Relaxed point defects in In7GaP8 (F-43m)

Each is one defect in a periodic cell, named by the atoms that it adds and removes. Nearby atoms may have rearranged, and its site needn't be the most stable one. Unless it was free, the lattice is the bulk crystal's, which may come from another functional.

One interstitial O atom (Ga4In28OP32, charge -2), relaxed in r2SCAN+rVV10:
65
Lattice="0 11.6611 0 -11.6611 0 0 0 0 11.6611" pbc="T T T"
Ga -0.052 5.839 0.006
Ga -5.813 11.604 0.006
In -8.57 3.086 0.167
In -6.018 5.635 0.211
P -7.183 1.272 1.377
P -10.384 4.471 1.379
P -1.385 7.272 1.4
P -4.381 10.27 1.401
P -1.433 1.44 1.46
O -7.325 4.333 1.519
P -4.213 4.376 1.47
P -7.277 7.441 1.47
P -10.213 10.22 1.461
In -5.973 3.086 2.764
In -8.567 5.682 2.765
In -2.918 0.04 2.938
In -0.002 2.934 2.912
In -2.859 5.867 2.937
In -11.613 8.733 2.938
In -5.788 8.796 2.937
In -8.72 11.653 2.911
P -4.422 1.532 4.316
P -10.121 7.232 4.316
P -10.241 1.413 4.435
P -1.433 4.387 4.405
P -7.268 10.22 4.405
P -1.373 10.28 4.435
P -4.425 7.23 4.462
P -7.185 4.468 4.58
Ga -11.641 0.014 5.832
In -5.783 0.033 5.813
In -2.92 2.913 5.807
In -11.622 5.872 5.814
In -8.743 8.735 5.808
In -2.891 8.761 5.833
In -8.722 2.933 5.86
Ga -5.813 5.841 5.906
P -1.373 1.416 7.227
P -4.38 4.448 7.242
P -7.206 7.274 7.242
P -10.239 10.282 7.227
P -7.27 1.439 7.289
P -10.216 4.385 7.29
P -1.448 7.293 7.305
P -4.361 10.205 7.303
In -2.891 0.016 8.743
In -5.79 2.908 8.712
In -8.746 5.866 8.711
In -11.635 8.761 8.745
In -8.744 0.039 8.778
In -11.614 2.909 8.778
In -2.937 5.869 8.794
In -5.784 8.717 8.793
P -7.278 4.377 10.067
P -1.387 4.444 10.237
P -1.45 10.203 10.211
P -7.207 10.267 10.238
P -4.424 1.386 10.276
P -10.122 1.531 10.281
P -10.267 7.227 10.279
P -4.458 7.196 10.315
In -11.624 0.029 11.634
In -2.86 2.907 11.643
In -2.937 8.718 11.641
In -8.746 8.795 11.643

One interstitial O atom (Ga4In28OP32), loosely relaxed in r2SCAN+rVV10:
65
Lattice="0 11.6611 0 -11.6611 0 0 0 0 11.6611" pbc="T T T"
Ga -11.639 5.815 0.039
In -5.81 5.846 0.007
In -2.891 8.768 0.031
P -7.28 1.28 1.279
P -1.474 1.453 1.446
P -10.247 4.421 1.407
P -1.403 7.203 1.411
P -10.225 10.167 1.438
P -4.423 10.285 1.405
P -4.388 4.362 1.47
P -7.268 7.31 1.463
In -5.886 2.769 2.736
In -2.923 0.027 2.942
In -0.014 2.908 2.9
In -2.925 5.821 2.942
In -8.75 5.86 2.896
In -0.015 8.733 2.92
In -5.812 8.774 2.924
In -8.775 11.631 2.893
P -7.461 4.096 4.197
P -10.371 1.292 4.398
P -4.393 1.514 4.364
P -1.434 4.384 4.381
P -10.186 7.309 4.385
P -7.277 10.233 4.372
P -1.414 10.253 4.428
P -4.393 7.28 4.454
O -6.316 4.545 5.236
In -5.819 0.039 5.825
In -8.905 2.78 5.795
In -2.928 2.968 5.835
In -11.641 5.849 5.839
In -8.724 8.778 5.831
Ga -0.05 11.614 5.839
In -2.887 8.775 5.851
Ga -5.559 6.017 6.098
P -1.417 1.396 7.204
P -10.252 10.281 7.229
P -7.291 1.499 7.269
P -10.203 4.36 7.281
P -7.22 7.259 7.26
P -1.422 7.313 7.308
P -4.375 10.225 7.288
P -4.27 4.489 7.387
In -8.72 0.021 8.733
In -2.915 0.019 8.75
In -0.015 2.907 8.727
In -5.814 2.956 8.726
In -8.732 5.816 8.745
In -11.617 8.763 8.762
In -5.815 8.76 8.756
In -2.785 5.878 8.872
P -10.217 1.45 10.183
P -7.273 4.381 10.218
P -4.351 7.317 10.233
P -7.232 10.243 10.239
P -1.453 10.21 10.2
P -4.457 1.394 10.257
P -1.34 4.41 10.324
P -10.262 7.196 10.273
In -8.759 2.911 11.629
In -8.741 8.732 11.642
Ga -5.826 11.604 11.61
In 0 0.004 11.658
In -2.934 2.914 11.651

One interstitial Li atom (Ga8In56LiP64, charge +1), relaxed in r2SCAN+rVV10:
129
Lattice="-11.6611 0 11.6611 0 11.6611 11.6611 -11.6611 11.6611 0" pbc="T T T"
In -0.003 0.003 0.004
In -2.914 2.914 0
In -5.828 5.827 0.003
P -10.204 10.202 1.45
P -1.459 1.458 1.46
P -4.373 4.372 1.457
P -7.29 7.288 1.451
In -5.83 2.915 2.916
In -8.731 5.826 2.917
In -2.915 5.828 2.916
In -5.828 8.73 2.916
In -11.662 8.76 2.918
In -8.76 11.66 2.917
In -11.659 14.576 2.915
P -4.372 1.457 4.373
P -7.219 4.435 4.437
P -1.457 4.372 4.373
P -4.432 7.221 4.433
P -10.203 7.288 4.363
P -7.287 10.203 4.364
P -13.055 10.272 4.437
P -10.269 13.058 4.433
In -5.828 0.002 5.828
In -8.73 2.917 5.831
In -2.915 2.915 5.83
In -11.649 5.842 5.843
Ga -5.829 5.834 5.828
In -0.003 5.827 5.828
In -8.746 8.746 5.84
In -2.915 8.73 5.83
In -14.573 8.759 5.83
In -5.843 11.647 5.844
Ga -11.663 11.668 5.828
In -8.759 14.574 5.829
P -4.437 4.436 7.217
P -7.225 7.224 7.225
P -10.272 10.271 7.221
P -13.059 13.058 7.223
P -7.289 1.449 7.291
P -10.204 4.364 7.289
P -13.127 7.288 7.29
P -1.45 7.288 7.291
P -16.042 10.203 7.288
P -4.364 10.203 7.288
P -7.288 13.127 7.289
P -10.203 16.041 7.288
In -5.828 2.917 8.731
In -8.745 5.838 8.747
In -2.916 5.825 8.732
In -11.65 8.746 8.746
In -5.839 8.746 8.747
In -8.745 11.649 8.746
In -14.574 11.659 8.732
In -11.662 14.575 8.732
In -11.661 2.916 8.761
In -14.575 5.825 8.759
In -2.916 11.659 8.762
In -5.828 14.575 8.76
P -10.202 1.449 10.203
P -7.287 4.364 10.204
P -16.041 7.287 10.202
P -4.362 7.288 10.202
P -13.127 10.203 10.205
P -1.449 10.201 10.205
P -16.108 13.044 10.248
P -10.203 13.128 10.203
P -7.288 16.041 10.204
P -13.056 4.435 10.274
P -10.267 7.224 10.268
P -18.884 10.267 10.27
P -7.221 10.27 10.271
P -4.432 13.058 10.27
P -13.045 16.107 10.254
P -10.266 18.884 10.267
In -5.841 5.842 11.649
In -11.647 11.648 11.649
In -14.578 14.575 11.571
In -8.76 2.917 11.663
Ga -11.663 5.834 11.662
In -14.576 8.731 11.662
In -8.744 8.745 11.652
In -2.917 8.759 11.663
Ga -17.496 11.663 11.658
Ga -5.829 11.668 11.662
In -8.732 14.576 11.663
Ga -11.661 17.498 11.66
P -16.111 10.252 13.042
P -18.905 13.045 13.047
P -10.255 16.109 13.044
P -13.049 18.902 13.049
P -10.274 4.436 13.055
P -13.06 7.221 13.059
P -7.288 7.287 13.128
P -10.204 10.203 13.128
P -4.437 10.273 13.055
P -13.126 13.126 13.126
P -7.223 13.058 13.06
P -16.027 16.028 13.126
In -8.759 5.826 14.575
In -11.662 8.731 14.576
In -5.828 8.759 14.574
In -14.577 11.569 14.577
In -8.731 11.659 14.576
In -17.577 14.577 14.576
Li -14.556 14.555 14.572
In -11.569 14.574 14.579
In -14.578 17.578 14.579
In -14.576 23.319 14.577
P -10.202 7.287 16.041
P -7.287 10.202 16.042
P -16.028 13.125 16.028
P -13.125 16.028 16.027
P -13.043 10.251 16.112
P -10.246 13.044 16.11
P -18.9 16.107 16.109
P -16.107 18.905 16.107
Ga -11.659 11.663 17.496
Ga -17.494 17.498 17.493
In -20.406 20.406 17.5
In -14.576 14.576 17.58
P -10.269 10.267 18.883
P -13.047 13.045 18.906
P -16.11 16.108 18.899
P -18.887 18.884 18.887
In -20.407 17.498 20.408
In -23.312 20.405 20.407
In -17.499 20.406 20.407
In -20.407 23.31 20.407
In -20.407 20.406 23.314

One interstitial Cu atom (CuGa8In56P64, charge +1), relaxed in r2SCAN+rVV10:
129
Lattice="-11.6611 0 11.6611 0 11.6611 11.6611 -11.6611 11.6611 0" pbc="T T T"
In -0.004 0.004 0.005
In -2.915 2.915 -0.001
In -5.828 5.828 0.003
In -8.746 8.745 0
P -1.459 1.458 1.461
P -4.374 4.373 1.458
P -7.288 7.286 1.457
P -10.207 10.205 1.456
In -5.833 2.915 2.917
In -8.735 5.825 2.921
In -2.915 5.829 2.916
In -5.829 8.735 2.919
In -11.663 8.755 2.922
In -8.756 11.659 2.92
P -4.372 1.458 4.372
P -7.22 4.437 4.439
P -1.457 4.373 4.374
P -4.434 7.224 4.435
P -10.205 7.285 4.369
P -7.286 10.205 4.37
P -13.054 10.271 4.44
P -10.267 13.057 4.435
In -5.827 0.003 5.828
In -8.733 2.918 5.831
In -11.651 5.836 5.84
Ga -5.832 5.837 5.831
In -0.002 5.828 5.828
In -8.747 8.746 5.841
In -2.918 8.734 5.831
In -14.571 8.755 5.831
In -5.839 11.648 5.841
Ga -11.661 11.666 5.831
In -14.577 14.576 5.833
In -8.755 14.572 5.831
P -4.439 4.438 7.219
P -7.227 7.228 7.227
P -10.269 10.269 7.223
P -13.058 13.057 7.224
P -7.287 1.454 7.289
P -10.206 4.368 7.287
P -13.122 7.285 7.287
P -1.456 7.286 7.289
P -16.037 10.204 7.287
P -4.368 10.205 7.287
P -7.285 13.121 7.286
P -10.206 16.035 7.287
In -5.829 2.919 8.734
In -8.745 5.838 8.746
In -2.92 5.825 8.736
In -17.494 8.745 8.747
In -11.649 8.745 8.744
In -5.84 8.745 8.748
In -8.745 11.648 8.746
In -14.572 11.659 8.736
In -11.663 14.572 8.738
In -8.746 17.489 8.747
In -11.659 20.406 8.747
In -11.662 2.919 8.759
In -14.571 5.826 8.757
In -2.919 11.659 8.758
In -5.829 14.572 8.756
P -10.204 1.455 10.205
P -7.285 4.369 10.206
P -16.036 7.287 10.204
P -4.369 7.285 10.206
P -13.123 10.204 10.205
P -1.455 10.205 10.207
P -10.205 13.122 10.205
P -7.286 16.035 10.206
P -13.054 4.437 10.273
P -10.264 7.228 10.265
P -18.887 10.265 10.268
P -7.223 10.269 10.269
P -16.108 13.046 10.251
P -4.434 13.057 10.269
P -13.043 16.111 10.255
P -10.263 18.889 10.264
In -11.648 11.646 11.65
In -14.575 14.575 11.575
In -8.757 2.92 11.663
Ga -11.66 5.837 11.66
In -5.837 5.835 11.655
In -14.573 8.735 11.663
In -8.743 8.745 11.652
In -2.921 8.756 11.664
Ga -17.498 11.662 11.655
Ga -5.832 11.666 11.66
In -8.737 14.572 11.663
Ga -11.658 17.502 11.657
P -16.113 10.254 13.04
P -18.903 13.046 13.045
P -10.255 16.112 13.042
P -13.047 18.902 13.047
P -10.272 4.439 13.053
P -13.057 7.223 13.057
P -7.285 7.285 13.123
P -10.205 10.204 13.124
P -4.439 10.272 13.053
P -13.136 13.136 13.137
P -7.225 13.057 13.058
P -16.011 16.01 13.144
In -8.756 5.826 14.572
In -11.662 8.734 14.574
In -5.829 8.756 14.571
In -14.576 11.566 14.576
In -8.735 11.659 14.574
Cu -14.558 14.529 14.585
In -23.319 14.577 14.577
In -17.58 14.576 14.579
In -11.571 14.576 14.575
In -14.577 17.576 14.578
In -14.577 23.316 14.577
P -10.203 7.286 16.036
P -7.286 10.204 16.038
P -16.015 13.139 16.014
P -13.142 16.012 16.013
P -13.041 10.254 16.113
P -10.251 13.045 16.109
P -18.9 16.112 16.112
P -16.107 18.903 16.108
Ga -11.656 11.661 17.498
Ga -17.497 17.503 17.496
In -20.408 20.406 17.495
In -14.579 14.577 17.583
P -10.268 10.265 18.887
P -13.045 13.045 18.903
P -16.112 16.113 18.9
P -18.891 18.889 18.891
In -20.407 23.316 20.408

One interstitial Be atom (BeGa8In56P64, charge +2), relaxed in r2SCAN+rVV10:
129
Lattice="-11.6611 0 11.6611 0 11.6611 11.6611 -11.6611 11.6611 0" pbc="T T T"
In -0.007 0.005 0.007
In -2.915 2.914 0.002
In -5.826 5.824 0.005
P -1.461 1.457 1.461
P -4.375 4.37 1.458
P -7.289 7.285 1.453
P -10.208 10.204 1.451
In -5.831 2.914 2.917
In -0.001 2.914 2.914
In -8.726 5.829 2.922
In -2.916 5.824 2.915
In -5.834 8.724 2.919
In -11.66 8.765 2.923
In -8.768 11.654 2.92
P -4.372 1.457 4.37
P -7.218 4.437 4.439
P -1.459 4.37 4.372
P -4.434 7.221 4.434
P -10.215 7.277 4.364
P -7.278 10.214 4.364
P -13.055 10.274 4.439
P -10.271 13.057 4.434
In -5.825 0.004 5.825
In -8.722 2.92 5.836
In -2.918 2.914 5.829
Ga -5.832 5.837 5.829
In -0.006 5.824 5.824
In -8.747 8.747 5.843
In -2.92 8.723 5.834
In -14.57 8.765 5.834
Ga -11.662 11.667 5.83
In -8.765 14.569 5.833
P -4.441 4.437 7.215
P -7.227 7.227 7.225
P -10.271 10.271 7.221
P -13.06 13.056 7.221
P -7.289 1.447 7.289
P -10.215 4.362 7.278
P -13.127 7.276 7.277
P -1.453 7.284 7.288
P -16.044 10.202 7.286
P -4.365 10.214 7.278
P -7.277 13.125 7.276
P -10.208 16.037 7.285
In -5.835 2.921 8.722
In -8.746 5.842 8.746
In -2.924 5.829 8.725
In -11.648 8.746 8.744
In -5.845 8.747 8.746
In -8.746 11.646 8.745
In -14.573 11.653 8.724
In -11.661 14.57 8.726
In -8.748 17.486 8.747
In -11.66 20.402 8.748
In -11.659 2.92 8.769
In -14.57 5.828 8.766
In -2.92 11.654 8.768
In -5.833 14.569 8.764
P -10.204 1.449 10.204
P -7.279 4.364 10.213
P -16.039 7.285 10.203
P -4.366 7.278 10.212
P -13.129 10.214 10.214
P -1.451 10.203 10.207
P -16.12 13.036 10.237
P -10.215 13.127 10.213
P -7.285 16.037 10.206
P -13.038 16.118 10.242
P -13.054 4.437 10.275
P -10.266 7.227 10.266
P -18.889 10.26 10.267
P -7.224 10.27 10.269
P -4.434 13.057 10.271
P -10.264 18.885 10.264
In -14.58 14.575 11.507
In -8.745 8.746 11.648
In -8.769 2.921 11.658
Ga -11.663 5.836 11.661
In -14.574 8.724 11.658
In -2.925 8.766 11.659
Ga -17.504 11.657 11.652
In -11.667 11.665 11.667
Ga -5.832 11.667 11.66
In -8.727 14.57 11.659
In -17.482 17.48 11.668
Ga -11.658 17.502 11.655
In -8.748 20.403 11.661
P -16.122 10.243 13.031
P -18.916 13.037 13.035
P -10.244 16.119 13.034
P -13.041 18.915 13.038
P -10.277 4.438 13.052
P -13.059 7.221 13.057
P -7.278 7.276 13.126
P -10.216 10.214 13.129
P -4.441 10.275 13.053
P -7.223 13.057 13.058
P -13.206 13.207 13.206
P -15.947 15.946 13.208
In -8.766 5.828 14.569
In -11.66 8.723 14.573
In -5.834 8.765 14.569
In -14.58 11.503 14.579
In -8.724 11.653 14.573
In -17.643 14.574 14.577
Be -14.548 14.56 14.564
In -11.503 14.575 14.578
In -14.579 17.642 14.577
In -14.578 23.317 14.577
P -15.95 13.206 15.947
P -13.209 15.946 15.944
P -10.204 7.285 16.038
P -7.286 10.202 16.042
P -13.033 10.242 16.121
P -10.238 13.035 16.12
P -18.911 16.118 16.117
P -16.117 18.915 16.116
In -17.482 11.666 17.483
Ga -11.653 11.656 17.502
Ga -17.5 17.503 17.498
In -11.668 17.48 17.483
In -20.408 20.402 17.495
In -14.579 14.573 17.643
P -10.268 10.26 18.888
P -13.036 13.036 18.914
P -16.119 16.119 18.909
P -18.893 18.885 18.892
In -17.496 20.403 20.407
In -20.409 23.311 20.408

One interstitial Be atom (BeGa8In56P64, charge +1, atomic moments summing to 0.5 μB), relaxed in r2SCAN+rVV10:
129
Lattice="-11.6611 0 11.6611 0 11.6611 11.6611 -11.6611 11.6611 0" pbc="T T T"
P -1.462 1.456 1.447
P -10.207 10.2 1.445
P -4.379 4.371 1.455
P -7.292 7.283 1.456
In -2.92 5.827 2.914
In -5.829 8.739 2.913
In -11.651 8.758 2.921
In -8.767 11.642 2.925
In -14.56 11.665 2.922
In -11.673 14.552 2.925
P -4.372 1.455 4.371
P -7.222 4.436 4.435
P -1.461 4.368 4.372
P -4.438 7.221 4.432
P -10.202 7.286 4.371
P -7.29 10.197 4.373
P -13.055 10.264 4.435
P -10.265 13.054 4.439
In -11.65 5.837 5.84
Ga -5.833 5.833 5.829
In -8.752 8.745 5.837
In -2.92 8.739 5.819
In -5.845 11.645 5.844
In -17.483 11.671 5.842
Ga -11.664 11.663 5.839
In -14.577 14.571 5.837
In -11.677 17.475 5.846
P -4.44 4.435 7.22
P -7.231 7.224 7.225
P -10.274 10.263 7.227
P -13.063 13.052 7.232
P -7.296 1.454 7.285
P -10.207 4.366 7.284
P -13.134 7.282 7.277
P -1.461 7.29 7.284
P -16.04 10.193 7.284
P -4.373 10.2 7.284
P -7.297 13.123 7.279
P -10.205 16.025 7.286
In -8.757 5.834 8.73
In -11.66 8.743 8.745
In -5.843 8.753 8.73
In -8.753 11.649 8.746
In -2.919 11.661 8.743
In -17.479 14.558 8.729
In -14.562 17.47 8.729
In -14.576 5.822 8.753
In -17.497 8.747 8.757
In -14.576 11.658 8.75
In -11.67 14.566 8.75
In -5.837 14.561 8.753
In -8.761 17.482 8.758
P -10.208 1.45 10.194
P -7.311 4.345 10.175
P -16.036 7.284 10.204
P -4.349 7.306 10.171
P -13.118 10.199 10.206
P -1.457 10.202 10.197
P -10.207 13.11 10.206
P -7.291 16.029 10.205
P -13.059 4.433 10.264
P -10.258 7.214 10.278
P -18.89 10.262 10.264
P -7.219 10.258 10.278
P -16.1 13.064 10.279
P -4.436 13.055 10.261
P -13.061 16.096 10.278
P -10.266 18.886 10.261
In -5.832 5.829 11.522
Ga -17.493 11.646 11.648
Ga -5.836 11.68 11.65
Ga -11.645 17.49 11.646
Ga -11.681 5.833 11.651
In -14.581 8.742 11.663
In -8.727 8.729 11.673
In -11.667 11.659 11.66
In -0.003 11.658 11.657
In -20.418 14.561 11.661
In -14.604 14.609 11.676
In -8.75 14.572 11.663
In -2.923 14.577 11.655
In -5.835 17.488 11.66
In -14.569 20.41 11.662
In -8.745 20.398 11.654
P -10.307 4.406 13.029
P -4.415 10.302 13.028
P -18.917 13.016 13.033
P -13.02 18.907 13.03
P -13.064 7.223 13.054
P -10.199 10.19 13.123
P -16.104 10.262 13.05
P -13.138 13.129 13.119
P -7.229 13.055 13.055
P -10.269 16.096 13.05
P -7.21 7.206 13.201
P -16.135 16.131 13.218
Be -17.475 17.501 14.536
In -8.88 5.807 14.573
In -11.682 8.745 14.573
In -5.816 8.88 14.572
In -14.571 11.634 14.569
In -8.753 11.671 14.571
In -17.511 14.441 14.577
In -11.644 14.562 14.566
In -5.836 14.573 14.576
In -14.439 17.501 14.575
In -8.747 17.479 14.575
P -18.805 16.178 15.999
P -16.174 18.808 16.003
P -10.231 7.298 16.056
P -7.307 10.224 16.057
P -13.055 10.263 16.098
P -16.017 13.087 16.055
P -10.264 13.054 16.095
P -13.093 16.008 16.057
Ga -11.662 11.662 17.485
In -20.399 14.597 17.462
In -14.581 14.571 17.506
In -8.742 14.577 17.48
In -20.408 20.398 17.508
In -14.595 20.399 17.459
Ga -17.497 17.493 17.576
P -10.273 10.266 18.879
P -13.057 13.05 18.885
P -16.095 16.081 18.904
P -18.904 18.89 18.914
In -11.671 14.573 20.404
In -23.317 20.402 20.402
In -20.408 23.307 20.402

One interstitial Al atom (AlGa4In28P32, charge +3), relaxed in r2SCAN+rVV10:
65
Lattice="0 11.6611 0 -11.6611 0 0 0 0 11.6611" pbc="T T T"
P -7.258 1.367 1.372
P -10.235 4.464 1.366
P -1.365 7.253 1.366
P -4.461 10.233 1.372
P -1.52 1.511 1.52
P -4.313 4.305 1.523
P -7.277 7.284 1.462
P -10.202 10.206 1.464
In -11.463 2.914 2.911
In -6.022 2.916 2.912
Al -2.904 2.916 2.907
In -8.737 5.841 2.909
In -2.912 6.023 2.914
In -11.649 8.749 2.911
In -5.833 8.741 2.918
In -2.912 11.466 2.914
In -8.748 11.655 2.919
P -4.306 1.523 4.307
P -1.521 4.305 4.314
P -10.201 7.286 4.357
P -7.285 10.203 4.362
P -10.248 1.361 4.468
P -7.258 4.455 4.463
P -4.466 7.24 4.468
P -1.372 10.23 4.463
In -8.746 2.907 5.836
Ga -5.843 5.83 5.843
In -8.744 8.747 5.845
In -2.919 8.74 5.837
Ga 0.001 11.647 5.843
In -11.612 5.872 5.861
In -5.86 11.624 5.861
In -2.912 2.917 6.023
P -7.226 7.223 7.226
P -10.267 10.266 7.225
P -1.373 1.366 7.259
P -7.281 1.462 7.285
P -10.203 4.362 7.282
P -4.462 4.456 7.258
P -1.461 7.283 7.28
P -4.363 10.205 7.287
In -11.65 2.918 8.74
In -5.836 2.91 8.748
In -8.743 5.846 8.745
In -2.91 5.84 8.739
In -11.642 8.744 8.743
In -5.846 8.746 8.744
In -8.743 11.645 8.743
In -2.919 11.655 8.751
P -4.468 1.362 10.249
P -10.201 1.472 10.202
P -7.28 4.365 10.205
P -1.366 4.463 10.236
P -4.356 7.287 10.201
P -1.462 10.207 10.204
P -10.267 7.222 10.268
P -7.225 10.265 10.266
In -2.912 2.915 11.464
In -8.74 2.919 11.649
In -5.857 5.871 11.615
In -8.741 8.744 11.642
In -2.91 8.749 11.649
In -11.612 11.625 11.613
Ga -11.651 5.838 11.651
Ga -5.843 11.647 11.66

One interstitial Al atom (AlGa8In56P64, charge +1), loosely relaxed in r2SCAN+rVV10:
129
Lattice="-11.6611 0 11.6611 0 11.6611 11.6611 -11.6611 11.6611 0" pbc="T T T"
In -5.825 5.817 0.012
In -11.668 11.66 0.009
In -8.756 8.73 0.121
P -1.461 1.454 1.465
P -4.37 4.363 1.465
P -7.27 7.261 1.488
P -10.226 10.219 1.489
In -2.914 5.83 2.918
In -8.739 11.672 2.935
P -4.372 1.454 4.375
P -7.219 4.437 4.44
P -1.461 4.363 4.373
P -4.435 7.218 4.437
P -10.203 7.284 4.379
P -7.286 10.2 4.379
P -13.052 10.272 4.442
P -10.269 13.055 4.439
Ga -5.836 5.837 5.836
In -8.747 8.743 5.841
In -2.929 8.748 5.819
In -17.488 11.661 5.829
Ga -11.658 11.662 5.835
In -14.579 14.571 5.841
In -11.668 17.479 5.828
P -4.44 4.438 7.218
P -7.229 7.224 7.231
P -10.27 10.264 7.226
P -13.055 13.055 7.224
P -7.265 1.492 7.267
P -10.207 4.373 7.288
P -13.116 7.285 7.293
P -1.487 7.26 7.272
P -16 10.223 7.267
P -4.377 10.201 7.288
P -7.289 13.111 7.292
P -10.223 16.008 7.274
In -8.747 0.142 8.748
In -8.746 5.829 8.749
In -17.357 8.741 8.749
In -11.655 8.743 8.749
In -5.837 8.742 8.749
In -8.746 11.645 8.749
In -2.932 11.671 8.742
In -0.122 8.729 8.76
In -14.558 11.676 8.757
In -17.469 14.592 8.758
In -11.679 14.559 8.762
In -8.757 17.385 8.76
In -14.591 17.462 8.763
P -10.227 1.489 10.23
P -7.286 4.372 10.208
P -16.005 7.26 10.228
P -4.377 7.284 10.205
P -13.116 10.202 10.209
P -1.488 10.219 10.23
P -10.202 13.111 10.206
P -7.269 16.008 10.226
P -13.054 4.437 10.276
P -10.263 7.224 10.266
P -18.901 10.26 10.258
P -7.225 10.262 10.271
P -16.086 13.062 10.264
P -4.435 13.056 10.272
P -13.063 16.083 10.276
P -10.276 18.887 10.276
Ga -11.658 5.837 11.659
In -8.746 8.743 11.659
In -14.563 8.753 11.682
Ga -17.475 11.698 11.678
In -11.665 11.663 11.667
Ga -5.834 11.661 11.658
In -20.397 14.591 11.686
In -14.578 14.57 11.667
In -8.758 14.561 11.682
In -2.912 14.572 11.658
In -17.489 17.486 11.668
Ga -11.702 17.47 11.698
In -14.594 20.39 11.687
P -10.274 4.438 13.054
P -13.057 7.22 13.058
P -7.29 7.285 13.12
P -10.208 10.203 13.118
P -16.1 10.26 13.057
P -4.44 10.273 13.053
P -18.893 13.06 13.068
P -13.125 13.112 13.128
P -7.222 13.055 13.057
P -16.038 16.026 13.122
P -10.274 16.086 13.063
P -13.072 18.88 13.075
In -17.475 8.75 14.592
In -11.678 8.751 14.565
In -14.578 11.649 14.581
In -8.753 11.674 14.56
In -23.315 14.572 14.577
In -17.494 14.57 14.581
In -11.662 14.569 14.581
In -5.838 14.571 14.582
In -20.393 17.462 14.566
In -14.577 17.481 14.58
In -8.761 17.463 14.592
In -17.466 20.391 14.56
In -11.684 20.391 14.597
In -14.578 23.307 14.58
P -10.224 7.26 16.007
P -7.264 10.221 16.002
P -16.03 13.114 16.034
P -13.12 16.025 16.04
P -13.055 10.256 16.102
P -10.259 13.06 16.091
P -18.882 16.087 16.098
P -16.081 18.882 16.085
In -8.745 8.739 17.359
In -17.49 11.661 17.491
Ga -11.678 11.693 17.476
In -20.396 14.56 17.479
In -14.578 14.57 17.497
In -8.756 14.592 17.473
Ga -17.461 17.479 17.459
In -11.666 17.487 17.491
In -14.557 20.392 17.471
P -10.258 10.258 18.903
P -13.064 13.058 18.897
P -16.096 16.09 18.883
P -18.895 18.9 18.897
In -17.474 14.561 20.399
In -11.682 14.591 20.4
In -14.564 17.463 20.395
Al -20.387 20.421 20.392

One interstitial Al atom (AlGa8In56P64, charge +2, atomic moments summing to 0.5 μB), relaxed in r2SCAN+rVV10:
129
Lattice="-11.6611 0 11.6611 0 11.6611 11.6611 -11.6611 11.6611 0" pbc="T T T"
In -0.009 0.006 0.009
In -2.916 2.914 0.003
In -5.827 5.823 0.008
P -1.462 1.458 1.463
P -4.376 4.37 1.46
P -7.289 7.284 1.454
P -10.209 10.205 1.451
In -0.001 2.914 2.916
In -8.723 5.831 2.926
In -2.917 5.824 2.917
In -5.839 8.72 2.926
In -11.655 8.77 2.929
In -8.772 11.646 2.93
P -4.372 1.458 4.371
P -7.218 4.436 4.441
P -1.46 4.369 4.374
P -4.436 7.217 4.436
P -10.205 7.286 4.366
P -7.287 10.203 4.371
P -13.055 10.274 4.441
P -10.274 13.056 4.436
In -5.825 0.006 5.825
In -8.722 2.922 5.839
In -2.917 2.913 5.832
Ga -5.835 5.837 5.833
In -0.009 5.823 5.826
In -8.749 8.745 5.846
In -2.927 8.72 5.84
In -14.567 8.769 5.841
Ga -11.661 11.664 5.833
In -8.771 14.563 5.843
In -11.643 5.858 5.853
In -5.859 11.645 5.855
P -4.441 4.437 7.216
P -7.231 7.224 7.23
P -10.272 10.266 7.224
P -13.059 13.055 7.222
P -7.289 1.448 7.289
P -10.211 4.36 7.285
P -13.132 7.285 7.292
P -1.454 7.284 7.289
P -16.044 10.205 7.286
P -4.371 10.205 7.286
P -7.293 13.121 7.293
P -10.21 16.039 7.286
In -5.837 2.922 8.721
In -8.749 5.837 8.748
In -2.926 5.831 8.722
In -11.65 8.745 8.748
In -5.847 8.745 8.748
In -14.566 11.647 8.724
In -8.748 11.641 8.748
In -11.653 14.563 8.724
In -8.748 17.485 8.748
In -11.661 20.402 8.749
In -11.657 2.921 8.774
In -14.571 5.83 8.774
In -2.929 11.647 8.772
In -5.841 14.563 8.771
P -10.206 1.448 10.206
P -7.285 4.358 10.21
P -16.043 7.285 10.206
P -4.364 7.285 10.205
P -13.126 10.204 10.209
P -1.452 10.204 10.208
P -16.123 13.028 10.229
P -10.203 13.121 10.203
P -7.286 16.039 10.208
P -13.03 16.121 10.231
P -13.055 4.436 10.278
P -10.265 7.225 10.266
P -18.891 10.258 10.267
P -7.226 10.265 10.272
P -4.436 13.055 10.274
P -10.263 18.886 10.264
In -14.578 14.574 11.473
In -5.855 5.857 11.642
In -11.641 11.645 11.638
In -8.774 2.921 11.658
Ga -11.662 5.837 11.66
In -14.57 8.72 11.655
In -8.748 8.745 11.652
In -2.928 8.77 11.656
Ga -17.504 11.653 11.651
Ga -5.835 11.664 11.66
In -8.724 14.564 11.653
Ga -11.655 17.502 11.654
In -8.749 20.403 11.663
P -16.128 10.231 13.028
P -18.928 13.027 13.032
P -10.232 16.122 13.029
P -13.033 18.927 13.033
P -10.278 4.437 13.053
P -13.059 7.218 13.058
P -7.29 7.285 13.133
P -10.211 10.205 13.126
P -4.441 10.275 13.054
P -7.223 13.055 13.058
P -13.174 13.173 13.173
P -15.991 15.989 13.17
In -8.774 5.83 14.571
In -11.656 8.72 14.57
In -5.838 8.77 14.568
In -14.581 11.473 14.581
In -8.724 11.647 14.567
In -17.685 14.571 14.581
Al -14.577 14.581 14.577
In -11.473 14.574 14.578
In -5.833 14.574 14.579
In -14.578 17.683 14.578
In -14.578 23.317 14.578
P -10.206 7.285 16.042
P -7.286 10.204 16.044
P -15.988 13.172 15.986
P -13.17 15.989 15.988
P -13.029 10.231 16.128
P -10.229 13.028 16.124
P -18.925 16.122 16.128
P -16.122 18.926 16.123
Ga -11.652 11.652 17.504
Ga -17.503 17.504 17.502
In -20.407 20.403 17.494
In -14.58 14.571 17.683
P -10.266 10.258 18.891
P -13.033 13.027 18.927
P -16.128 16.122 18.923
P -18.894 18.887 18.894
In -17.494 20.404 20.408
In -20.408 23.313 20.409
